Relaxed structures: amorphous SiO2/HfO2 with an oxide layer of 75% Tb and 25% Po

Each slab has the added oxide between SiO2 below and HfO2 above. Learned potentials melted, quenched and relaxed it. DFT then relaxed only its middle, for up to 12 steps.

A slab (Hf24O109Po2Si24Tb6), relaxed in r2SCAN:
165
Lattice="10.5 0 0 0 10.5 0 0 0 29" pbc="T T F"
O 4.976 3.59 5.201
O 7.311 4.863 5.252
O 5.118 6.359 5.261
O 6.064 8.851 5.313
O 5.819 0.955 5.402
O 8.28 0.032 5.533
O 8.697 2.614 5.507
O 0.345 1.408 5.579
O 3.318 1.573 5.679
Si 5.746 4.946 5.717
O 3.46 8.271 5.916
Si 6.719 10.214 5.938
Si 4.845 2.131 5.953
O 9.864 5.05 6.01
Si 5.002 7.804 5.991
Si 9.296 1.217 6.083
Si 8.514 4.124 6.065
Si 1.825 1.175 6.257
O 1.703 10.051 6.263
O 1.164 7.209 6.468
Si 2.095 8.552 6.743
Si 0.31 5.913 7.042
O 5.679 4.941 7.35
O 1.847 2.175 7.545
O 5.481 2.404 7.463
O 7.958 3.794 7.561
O 5.318 7.782 7.591
O 6.62 9.999 7.575
O 9.252 0.925 7.712
O 1.253 4.799 7.774
Si 6.4 3.652 8.034
O 9.771 6.56 8.067
O 2.117 8.838 8.341
Si 1.799 3.466 8.523
Si 5.643 9.071 8.524
O 8.858 8.914 8.741
O 4.357 10.012 8.842
O 3.31 3.953 8.966
Si 8.997 0.02 9.073
Si 9.011 7.355 9.231
Si 2.908 9.678 9.491
O 6.569 3.828 9.635
O 7.716 6.414 9.583
O 0.96 2.916 9.798
O 2.304 0.611 9.916
O 10.277 0.407 9.989
O 5.212 5.867 10.013
O 6.228 8.8 9.993
O 7.757 0.366 10.095
Si 3.818 5.026 10.099
O 2.64 6.142 10.171
Si 6.729 5.353 10.31
Si 0.976 1.386 10.448
O 9.898 7.456 10.556
O 2.914 8.735 10.804
Si 6.753 9.954 11.04
O 3.983 4.128 11.441
Si 2.657 7.251 11.378
O 5.667 0.407 11.75
O 7.191 5.004 11.836
O 0.962 1.687 12.022
Si 10.211 7.037 12.078
O 1.298 7.084 12.216
O 7.429 9.024 12.187
Po 5.465 2.459 12.278
O 9.722 5.513 12.387
O 3.76 6.754 12.393
Po 2.271 3.698 12.832
O 3.579 2.145 12.952
Si 8.377 4.736 12.99
O 9.68 8.156 13.102
O 8.633 3.127 13.174
Si 8.394 9.074 13.482
O 8.729 0.108 13.838
Tb 10.159 1.753 13.83
Si 3.873 6.487 14.012
O 5.418 6.414 14.13
O 5.851 2.772 14.163
O 3.25 4.888 14.251
O 8.1 5.248 14.501
O 1.539 2.895 14.568
O 3.056 7.596 14.827
O 7.933 8.604 14.979
Tb 6.784 6.719 15.62
Tb 7.416 3.236 15.674
O 3.471 1.056 15.757
O 9.607 1.304 15.915
Hf 3.345 2.908 15.943
Tb 3.593 9.336 16.068
Hf 8.232 10.361 16.143
O 6.754 1.152 16.192
O 5.974 4.697 16.282
O 5.522 8.404 16.379
O 1.955 3.113 17.33
O 1.89 9.765 17.628
O 9.647 9.831 17.713
Tb 0.485 1.32 17.85
O 4.491 2.948 17.768
O 9.68 3.167 17.882
O 7.06 6.583 17.926
O 9.756 6.732 17.917
O 1.87 6.754 17.877
O 7.143 9.954 17.932
O 7.037 3.047 17.984
Tb 0.575 4.887 18.068
O 4.551 10.088 18.064
Hf 5.937 1.258 18.236
O 4.581 6.514 18.16
Hf 5.869 4.831 18.3
Hf 0.629 8.267 18.334
Hf 5.824 8.262 18.376
O 2.1 1.33 19.443
Hf 3.236 3.025 19.471
Hf 8.505 3.075 19.492
Hf 3.134 6.553 19.507
Hf 8.483 6.554 19.496
Hf 8.501 10.025 19.534
Hf 3.14 10.086 19.515
O 2.132 4.729 19.582
O 7.325 1.252 19.688
O 7.354 4.83 19.708
O 9.84 1.238 19.837
O 7.345 8.293 19.802
O 2.016 8.36 19.827
O 4.628 1.36 19.928
O 4.621 4.634 19.942
O 9.843 4.843 19.952
O 4.532 8.338 19.974
O 9.877 8.363 19.962
O 8.703 3.047 21.616
O 3.452 3.051 21.617
O 3.454 6.544 21.612
O 8.702 6.549 21.612
O 3.452 10.061 21.609
O 8.7 10.06 21.608
O 0.727 3.05 21.815
O 5.978 3.046 21.806
O 0.725 6.547 21.809
O 5.976 6.542 21.812
O 5.974 10.046 21.809
O 0.725 10.051 21.805
Hf 4.859 1.297 22.098
Hf 10.109 1.3 22.1
Hf 4.859 4.793 22.103
Hf 10.111 4.796 22.104
Hf 4.865 8.295 22.099
Hf 10.112 8.299 22.096
Hf 2.196 3.048 23.203
Hf 7.442 3.044 23.198
Hf 2.197 6.547 23.194
Hf 7.447 6.543 23.197
Hf 7.447 10.048 23.194
Hf 2.196 10.051 23.193
O 1.043 1.296 23.627
O 3.485 1.3 23.571
O 6.292 1.297 23.623
O 8.734 1.296 23.573
O 1.046 4.801 23.629
O 3.487 4.798 23.575
O 6.295 4.792 23.628
O 8.735 4.798 23.572
O 1.05 8.299 23.617
O 3.489 8.3 23.564
O 6.3 8.294 23.624
O 8.739 8.3 23.565

A slab (Hf24O109Po2Si24Tb6), relaxed in r2SCAN:
165
Lattice="10.5 0 0 0 10.5 0 0 0 30" pbc="T T F"
O 4.485 0.013 5.127
O 4.401 7.62 5.189
O 4.502 2.638 5.673
Si 3.951 9.093 5.725
O 2.312 8.982 5.767
O 3.802 5.15 5.869
Si 5.057 1.201 6.123
O 6.688 1.162 6.288
O 2.048 3.235 6.501
Si 3.596 3.694 6.517
Si 4.222 6.594 6.47
O 0.42 6.954 6.903
Si 1.615 8.083 6.976
O 10.227 4.294 7.126
O 8.996 0.065 7.175
O 5.656 6.439 7.212
O 4.698 9.013 7.189
O 8.428 6.353 7.402
O 2.917 7.122 7.385
Si 7.608 0.792 7.604
O 4.47 0.941 7.641
Si 0.862 3.185 7.601
Si 9.959 5.845 7.642
O 0.477 1.61 7.784
O 0.916 9.347 7.777
Si 10.395 0.1 8.038
O 4.059 3.789 8.065
Si 6.963 6.134 8.104
Si 5.059 10.08 8.337
O 6.933 4.547 8.395
O 8.03 2.126 8.476
O 6.671 10.283 8.504
O 1.39 3.783 9.028
Si 7.307 3.322 9.344
O 9.893 5.717 9.314
O 6.756 7.129 9.387
Si 4.197 3.165 9.603
O 9.97 10.441 9.558
O 4.942 9.234 9.764
O 3.612 1.69 9.883
O 5.826 3.061 10.059
Si 1.792 4.696 10.275
O 1.837 6.325 10.278
Si 6.199 8.275 10.418
O 8.404 3.774 10.46
O 3.341 4.223 10.563
Si 9.548 4.937 10.724
O 7.483 9.073 10.978
Si 0.178 10.175 10.966
O 0.63 8.612 11.108
O 1.39 0.744 11.188
O 0.501 4.343 11.254
Si 1.628 7.398 11.52
Po 3.38 0.643 11.719
O 5.578 7.549 11.733
O 3.086 8.072 11.738
O 8.924 5.868 11.895
O 9.47 0.027 11.998
O 6.709 0.748 12.137
Si 7.823 10.095 12.216
O 3.974 2.259 12.662
Si 4.297 7.58 12.715
Tb 6.431 2.79 12.863
O 1.219 6.606 12.861
O 4.093 6.064 13.309
O 8.48 2.357 13.39
Si 8.571 5.667 13.489
O 2.201 10.225 13.485
Po 2.406 4.987 13.699
O 8.084 9.409 13.663
O 7.186 4.896 13.772
O 4.377 8.739 13.861
O 9.775 4.654 14.132
Tb 10.355 0.051 14.23
Si 9.305 3.093 14.519
O 8.767 6.918 14.482
O 0.217 2.287 14.573
Si 3.292 9.786 14.598
O 6.061 2.545 14.999
O 4.073 0.54 15.189
O 2.663 3.354 15.218
O 2.167 5.972 15.364
O 0.088 8.62 15.469
Hf 8.041 8.718 15.628
O 8.929 0.248 15.88
Hf 4.296 2.364 15.938
Tb 10.471 6.311 15.904
O 2.841 8.865 15.895
O 1.228 0.259 15.974
O 8.588 3.125 15.991
O 6.583 7.328 16.026
O 6.502 9.969 15.997
Tb 6.88 5.135 16.222
Hf 7.276 1.287 16.413
Hf 1.122 2.333 16.412
Si 1.276 9.104 16.592
O 4.765 4.351 16.891
Tb 4.982 8.574 16.947
O 0.636 4.249 17.081
O 8.82 5.811 17.296
O 5.469 1.843 17.446
O 1.171 7.488 17.381
O 2.761 2.127 17.588
Tb 2.748 5.356 17.569
O 8.774 8.645 17.616
O 10.474 1.752 17.965
O 7.252 3.93 18.147
O 1.186 9.715 18.166
O 7.706 0.796 18.273
O 3.639 7.357 18.381
Hf 9.395 3.791 18.501
O 5.166 9.767 18.631
Hf 9.47 10.414 18.649
Hf 5.499 3.38 18.744
O 6.463 6.77 18.8
Hf 8.454 7.079 18.935
Hf 1.834 1.397 19.35
Hf 1.71 7.884 19.391
O 1.722 5.795 19.456
O 4.162 4.806 19.562
O 9.373 5.38 19.776
O 8.774 2.639 19.911
O 0.835 3.236 19.951
Hf 4.837 6.891 20.013
O 10.333 8.209 19.964
Hf 6.298 10.437 19.987
O 5.771 1.978 20.133
O 8.22 9.768 20.145
O 0.106 0.57 20.299
O 3.191 2.475 20.47
O 2.567 10.414 20.515
Hf 2.255 4.349 20.92
O 5.803 8.418 20.864
O 8.275 7.278 21.001
O 2.791 7.531 21.135
Hf 9.918 2.233 21.491
Hf 9.52 5.738 21.835
O 5.361 6.003 21.785
Hf 9.394 9.13 21.79
O 5.583 0.131 21.948
Hf 4.686 2.264 21.923
O 1.039 5.502 22.093
Hf 1.942 0.411 22.328
O 9.132 3.835 22.374
Hf 6.804 7.454 22.41
O 9.091 0.667 22.471
O 1.19 2.339 22.5
O 3.824 3.963 22.602
O 0.657 9.466 22.632
O 6.612 2.542 22.666
O 10.07 7.377 22.88
Hf 1.661 7.535 22.883
O 7.747 9.133 23.027
O 7.868 5.876 23.116
O 3.658 1.153 23.152
Hf 7.38 0.792 23.586
Hf 4.466 5.676 23.625
O 2.778 9.267 23.584
Hf 4.698 9.718 23.565
O 5.264 7.746 23.736
Hf 7.504 3.918 23.801
O 2.711 6.407 24.128
O 5.85 4.677 24.599
O 8.103 2.263 24.705
O 5.938 0.099 24.756

A slab (Hf24O109Po2Si24Tb6), relaxed in r2SCAN:
165
Lattice="10.5 0 0 0 10.5 0 0 0 29" pbc="T T F"
O 0.985 2.749 5.058
O 1.237 5.369 5.184
O 4.037 5.784 5.256
O 2.121 0.061 5.432
O 10.129 0.573 5.433
O 2.299 7.861 5.41
O 9.185 4.072 5.64
O 6.572 4.59 5.743
Si 2.515 6.272 5.732
O 8.583 8.67 5.737
Si 1.067 1.28 5.767
O 7.373 2.01 5.82
Si 0.334 4.105 5.755
O 6.233 7.219 5.803
Si 5.492 5.781 6.069
Si 7.741 3.559 6.271
Si 1.964 9.177 6.307
Si 9.562 9.841 6.345
O 6.373 9.893 6.277
Si 7.108 8.425 6.436
Si 7.122 0.737 6.835
O 0.416 9.106 6.857
O 1.441 1.63 7.336
O 8.574 0.166 7.362
O 0.587 4.054 7.356
O 2.531 6.176 7.35
O 5.068 5.57 7.63
O 2.905 9.26 7.633
O 7.752 3.458 7.927
O 3.155 3.699 7.9
O 7.347 8.009 7.995
O 6.284 1.317 8.091
Si 1.657 3.068 8.072
Si 3.575 5.255 8.184
O 9.415 6.359 8.839
Si 6.873 2.537 9.013
Si 8.415 7.559 9.159
Si 2.675 9.458 9.208
O 1.181 3.071 9.572
O 1.133 9.417 9.587
O 3.421 5.564 9.735
O 5.545 3.162 9.79
Tb 9.977 4.505 9.824
O 9.16 8.864 9.758
O 3.344 0.266 9.912
O 3.42 8.201 9.925
O 7.883 1.93 10.088
O 7.432 7.158 10.393
O 7.861 4.523 10.574
Si 10.358 9.579 10.553
O 9.974 0.618 10.732
Si 2.871 5.343 11.215
Si 8.892 1.635 11.34
Si 4.993 3.013 11.301
Si 3.289 0.552 11.53
O 1.341 5.004 11.463
Si 3.859 8.143 11.455
O 5.437 8.26 11.642
O 4.685 1.472 11.737
O 9.746 2.976 11.67
O 3.795 4.045 11.773
Si 6.746 7.362 11.77
O 2.043 1.353 12.032
Si 7.258 4.626 12.007
O 0.211 9.031 12.049
O 3.364 6.694 12.069
O 6.193 5.879 12.251
O 3.394 9.519 12.254
O 6.216 3.359 12.366
O 8.092 1.061 12.614
Tb 1.078 3.131 12.817
O 7.687 8.023 12.938
O 8.285 4.857 13.188
Tb 6.31 1.358 13.826
O 5.904 9.71 14.001
Po 10.413 9.831 13.973
O 0.009 1.418 14.191
O 3.848 1.035 14.272
O 0.151 4.777 14.265
Si 6.864 8.457 14.273
Tb 4.705 5.361 14.407
Si 9.071 4.825 14.588
O 1.681 9.36 14.575
O 5.934 7.24 14.777
Tb 3.802 9.129 14.837
O 2.939 3.934 14.936
O 3.232 6.778 15.095
O 5.532 2.972 15.22
O 8.393 3.491 15.328
O 8.711 6.115 15.471
O 7.707 8.761 15.64
O 7.508 1.129 15.871
Po 3.759 2.147 15.908
Tb 1.607 5.542 15.869
Hf 9.555 1.771 16.012
O 5.944 5.146 16.253
O 10.214 10.317 16.343
O 0.288 3.373 16.42
O 4.763 10.471 16.458
Hf 7.159 6.721 16.63
Hf 6.915 3.499 16.906
Hf 6.65 10.059 16.993
O 5.774 8.069 17.492
O 1.068 7.56 17.592
O 5.5 2.405 17.811
O 8.861 2.488 17.903
O 8.636 7.536 17.882
Hf 10.084 8.985 17.91
O 1.732 1.818 17.979
O 1.972 4.952 18.064
O 7.579 5.146 18.102
O 8.359 10.231 18.192
Hf 0.56 3.459 18.347
O 6.043 10.168 18.985
O 10.257 5.131 19.315
Hf 1.49 6.533 19.283
O 0.146 10.256 19.324
Hf 5.096 8.41 19.354
O 3.614 10.184 19.408
Hf 8.774 1.181 19.489
Hf 5.084 1.364 19.502
Hf 8.604 6.311 19.486
Hf 1.931 0.724 19.584
O 3.309 7.458 19.822
O 10.291 7.599 19.933
O 6.984 2.066 20.005
O 3.349 2.25 20.036
O 10.466 2.276 19.991
O 6.829 7.523 20.004
O 1.629 1.028 21.622
O 5.138 1.031 21.62
O 8.639 1.031 21.616
O 1.627 6.28 21.624
O 5.136 6.285 21.62
O 8.633 6.284 21.626
O 1.631 3.552 21.822
O 5.134 3.556 21.812
O 8.633 3.558 21.814
O 1.641 8.805 21.819
O 5.141 8.808 21.81
O 8.644 8.806 21.819
Hf 3.384 2.44 22.107
Hf 6.886 2.44 22.101
Hf 10.38 2.438 22.105
Hf 3.39 7.691 22.106
Hf 6.89 7.691 22.106
Hf 10.39 7.688 22.112
Hf 1.632 5.023 23.207
Hf 5.135 5.025 23.201
Hf 8.633 5.024 23.207
Hf 1.642 10.273 23.207
Hf 5.143 10.273 23.202
Hf 8.643 10.276 23.203
O 3.387 1.064 23.576
O 6.895 1.064 23.571
O 10.385 1.062 23.577
O 3.386 3.875 23.632
O 6.882 3.874 23.63
O 10.379 3.871 23.634
O 3.383 6.315 23.573
O 6.881 6.316 23.579
O 10.384 6.313 23.584
O 3.397 9.123 23.634
O 6.89 9.124 23.632
O 10.395 9.121 23.639

A slab (Hf24O109Po2Si24Tb6), relaxed in r2SCAN:
165
Lattice="10.5 0 0 0 10.5 0 0 0 29" pbc="T T F"
O 5.09 1.649 5.074
O 2.459 2.173 5.089
O 3.092 10.142 5.056
O 7.808 2.2 5.339
O 2.63 7.328 5.363
Si 3.602 1.123 5.559
O 6.095 4.151 5.6
O 10.441 2.784 5.654
O 2.141 4.635 5.747
O 9.418 0.23 5.817
Si 6.279 2.517 5.79
O 0.182 6.115 5.809
Si 3.26 8.761 5.906
Si 1.507 3.139 5.986
Si 9.194 1.832 6.115
Si 1.749 6.162 6.139
O 4.846 8.746 6.13
O 8.343 5.433 6.246
O 9.32 8.074 6.373
O 6.265 6.781 6.546
Si 6.777 5.261 6.591
Si 9.443 6.507 6.745
O 7.219 9.412 6.669
Si 8.832 9.543 6.77
Si 6.088 8.315 7.036
O 3.617 1.126 7.19
O 6.202 2.205 7.389
O 2.619 8.9 7.384
O 1.699 2.822 7.581
O 8.988 1.961 7.74
O 1.749 6.509 7.747
O 6.53 4.688 8.09
Si 3.077 2.262 8.217
O 4.138 3.494 8.317
O 9.324 9.931 8.268
O 9.465 6.393 8.377
Si 5.746 3.326 8.467
Si 2.61 7.685 8.459
O 5.972 8.357 8.669
O 3.969 6.852 8.772
Si 9.183 0.905 8.945
O 2.673 1.43 9.584
O 0.036 1.375 9.668
Si 5.198 7.384 9.706
O 2.236 8.506 9.75
Si 9.424 6.861 9.94
O 7.978 0.904 10.015
O 6.029 2.962 9.991
O 6.132 6.175 10.228
O 8.456 8.117 10.332
Si 1.372 1.114 10.513
O 8.731 5.603 10.744
O 0.315 7.316 10.668
O 4.663 8.206 10.99
Si 1.368 8.514 11.084
O 1.1 10.144 11.246
Si 7.204 5.774 11.368
Si 7.744 0.792 11.62
Si 5.855 3.103 11.604
O 1.466 2.264 11.676
Si 8.181 8.37 11.938
O 6.846 4.363 12.048
O 7.348 9.764 12.051
O 6.552 1.733 12.162
O 4.406 3.268 12.188
O 9.109 1.197 12.384
O 7.294 7.052 12.41
Si 3.944 7.681 12.362
O 2.293 8.139 12.37
O 3.979 6.11 12.48
Po 10.494 3.222 12.633
O 9.487 8.483 12.85
O 1.214 4.486 13.62
O 4.489 8.466 13.654
Tb 3.628 4.465 13.778
Tb 9.918 10.295 13.97
O 0.262 1.985 14.129
O 5.664 5.471 14.998
Tb 2.862 8.652 15.074
O 1.313 10.268 15.126
O 4.84 3.057 15.165
Po 6.455 7.659 15.283
O 2.606 6.364 15.661
O 7.082 9.727 15.738
Tb 5.659 1.077 15.884
Tb 0.914 4.898 15.948
O 9.463 0.405 16.025
Si 5.725 4.178 15.961
O 3.983 10.241 15.985
Hf 0.782 1.609 16.053
O 2.234 3.118 16.057
O 8.084 6.866 16.184
O 7.055 3.335 16.335
O 10 3.101 16.603
O 4.833 7.715 16.591
O 4.848 4.608 17.366
Hf 8.39 10.088 17.502
O 10.277 5.754 17.613
Hf 3.451 6.575 17.567
O 7.065 1.21 17.745
O 4.517 1.58 17.81
O 2.261 8.218 17.785
O 1.756 1.487 17.913
Hf 8.418 2.979 17.904
O 2.207 4.95 17.957
O 7.212 8.418 18.021
Tb 3.167 10.25 18
Hf 3.232 3.154 18.098
O 9.795 8.694 18.141
Hf 8.585 6.793 18.22
O 7.656 4.924 18.257
O 9.439 1.058 18.57
O 4.819 6.646 19.145
O 9.969 3.426 19.347
Hf 5.883 1.366 19.446
Hf 5.989 4.893 19.411
Hf 0.647 5.094 19.401
Hf 0.809 8.255 19.411
Hf 0.526 1.643 19.542
Hf 5.966 8.41 19.526
O 4.714 10.012 19.455
O 4.69 3.301 19.597
O 7.22 2.983 19.814
O 1.998 3.167 19.85
O 1.57 10.166 19.827
O 2.033 6.671 19.904
O 9.954 6.712 19.851
O 7.23 6.707 19.966
O 7.203 10.194 19.954
O 0.811 1.423 21.556
O 6.06 1.418 21.568
O 0.806 4.919 21.557
O 6.056 4.913 21.57
O 0.808 8.421 21.558
O 6.057 8.409 21.57
O 3.34 1.418 21.752
O 8.588 1.416 21.762
O 3.336 4.922 21.754
O 8.583 4.913 21.77
O 3.337 8.421 21.754
O 8.586 8.415 21.765
Hf 2.222 3.169 22.035
Hf 2.221 6.67 22.038
Hf 2.223 10.17 22.038
Hf 7.471 3.163 22.057
Hf 7.471 6.664 22.056
Hf 7.474 10.165 22.052
Hf 4.806 1.416 23.149
Hf 10.063 1.417 23.147
Hf 10.063 4.914 23.149
Hf 10.061 8.416 23.148
Hf 4.804 4.917 23.15
Hf 4.805 8.416 23.15
O 0.858 3.169 23.514
O 6.101 3.163 23.529
O 0.857 6.668 23.515
O 6.102 6.662 23.529
O 0.857 10.172 23.513
O 6.101 10.166 23.519
O 3.659 3.169 23.565
O 8.916 3.163 23.582
O 3.659 6.671 23.57
O 8.917 6.668 23.578
O 3.658 10.168 23.573
O 8.915 10.168 23.578

A slab (Hf24O109Po2Si24Tb6), relaxed in r2SCAN:
165
Lattice="10.5 0 0 0 10.5 0 0 0 29" pbc="T T F"
O 4.387 8.602 5.047
O 2.157 7.042 5.187
O 7.006 9.18 5.212
O 1.742 9.541 5.265
O 4.971 0.527 5.457
O 9.665 8.575 5.474
Si 2.89 8.423 5.622
Si 5.517 9.542 5.763
O 5.868 2.868 5.901
O 2.182 4.626 5.926
O 10.315 5.756 5.866
O 10.125 0.453 5.994
O 7.888 6.806 5.97
Si 8.16 8.385 6.045
O 8.047 4.34 6.071
Si 0.329 9.527 6.084
O 3.144 2.26 6.209
Si 1.388 6 6.164
Si 4.702 1.822 6.368
O 0.4 2.81 6.385
Si 8.85 5.644 6.535
Si 1.938 3.24 6.689
Si 7.188 3.207 6.793
O 8.286 2.009 6.948
Si 9.874 1.693 6.966
O 3.113 8.473 7.239
O 5.635 9.435 7.377
O 8.072 8.752 7.64
O 0.643 9.047 7.622
O 1.496 6.551 7.695
O 4.987 1.571 7.96
O 8.966 5.626 8.158
Si 1.843 8.073 8.163
O 1.97 3.516 8.274
O 6.578 3.609 8.263
O 10.328 1.296 8.451
Si 6.776 9.222 8.504
Si 5.432 2.723 8.99
O 4.261 3.734 9.347
O 7.281 0.041 9.374
O 5.943 8.371 9.611
Si 2.737 3.313 9.656
Si 8.762 5.369 9.713
O 2.074 7.928 9.727
Si 0.803 1.173 9.844
O 2.343 1.742 9.827
O 8.428 3.78 10.041
O 7.437 6.204 10.189
O 5.675 1.889 10.341
O 1.177 10.172 10.357
O 10.002 5.79 10.622
Si 6.718 0.72 10.751
Si 2.159 8.998 10.926
O 2.395 4.145 10.975
O 0.105 1.973 11.085
Si 5.353 8.64 11.103
O 3.782 9.09 11.182
Si 7.886 3.336 11.488
O 7.697 1.711 11.625
Si 6.935 6.142 11.723
O 6.144 9.989 11.652
O 5.712 7.234 11.906
O 6.774 4.471 11.99
O 1.459 8.513 12.302
O 9.136 3.559 12.54
Si 10.474 2.529 12.614
Si 2.677 4.001 12.584
O 8.118 6.615 12.748
Po 10.017 5.836 12.806
O 1.06 3.722 13.036
O 3.493 2.744 13.133
O 3.256 5.386 13.155
O 10.277 1.444 13.726
Si 1.598 8.302 13.911
O 0.534 7.127 14.302
O 3.139 7.868 14.275
O 9.383 5.113 14.677
O 1.374 9.616 14.835
Hf 3.974 6.067 14.956
O 5.845 5.355 15.062
Tb 3.697 2.264 15.217
O 4.689 0.265 15.294
Po 7.517 4.1 15.287
Tb 10.316 0.612 15.719
O 2.689 4.84 15.736
Tb 3.316 9.28 16.03
Tb 6.75 0.473 16.145
O 8.425 2.092 16.131
O 8.581 9.728 16.071
O 1.74 1.821 16.206
Tb 0.62 5.606 16.191
O 5.593 2.702 16.306
O 4.715 7.541 16.499
O 1.843 7.39 16.75
O 8.556 4.602 16.957
Tb 8.644 8.386 17.812
O 3.597 1.206 17.957
O 10.285 1.611 18.041
O 0.474 4.14 17.954
O 6.597 9.487 17.971
O 6.938 1.446 18.142
Hf 1.748 2.438 18.087
Hf 8.545 2.771 18.105
O 0.109 9.5 18.087
O 3.403 3.774 18.203
O 10.193 6.749 18.348
O 3.366 8.985 18.32
Hf 5.14 2.605 18.372
O 6.705 3.917 18.367
Hf 5.297 7.941 18.36
O 7.125 6.924 18.64
Hf 1.429 8.002 18.551
O 4.829 6.325 19.459
Hf 0.088 5.182 19.621
Hf 3.45 0.03 19.696
Hf 6.928 0.14 19.744
Hf 10.335 0.253 19.703
O 1.705 1.193 19.712
Hf 6.739 5.289 19.702
O 1.849 6.387 19.707
Hf 3.345 5.012 19.78
O 5.161 1.225 19.947
O 8.628 1.412 19.923
O 8.715 4.358 19.958
O 8.642 9.306 20.01
O 1.615 3.879 20.228
O 5.099 3.92 20.231
O 1.632 9.237 20.242
O 5.206 9.162 20.173
O 3.402 5.14 21.84
O 6.904 5.136 21.839
O 10.402 5.139 21.838
O 3.409 10.385 21.835
O 6.903 10.388 21.837
O 10.41 10.39 21.834
O 3.405 2.611 22.025
O 6.9 2.611 22.03
O 10.402 2.614 22.032
O 3.403 7.86 22.035
O 6.907 7.858 22.027
O 10.399 7.862 22.033
Hf 1.653 3.729 22.318
Hf 5.152 3.731 22.32
Hf 8.651 3.728 22.32
Hf 1.652 8.976 22.318
Hf 5.156 8.976 22.319
Hf 8.652 8.978 22.318
Hf 3.405 1.141 23.416
Hf 6.902 1.143 23.421
Hf 10.404 1.141 23.418
Hf 3.4 6.39 23.425
Hf 6.903 6.392 23.422
Hf 10.398 6.391 23.424
O 1.657 2.287 23.842
O 5.151 2.292 23.848
O 8.651 2.291 23.847
O 1.65 5.095 23.794
O 5.15 5.098 23.795
O 8.65 5.098 23.794
O 1.647 7.537 23.848
O 5.155 7.54 23.846
O 1.657 10.345 23.789
O 5.156 10.348 23.791
O 8.657 10.351 23.786
O 8.649 7.543 23.853
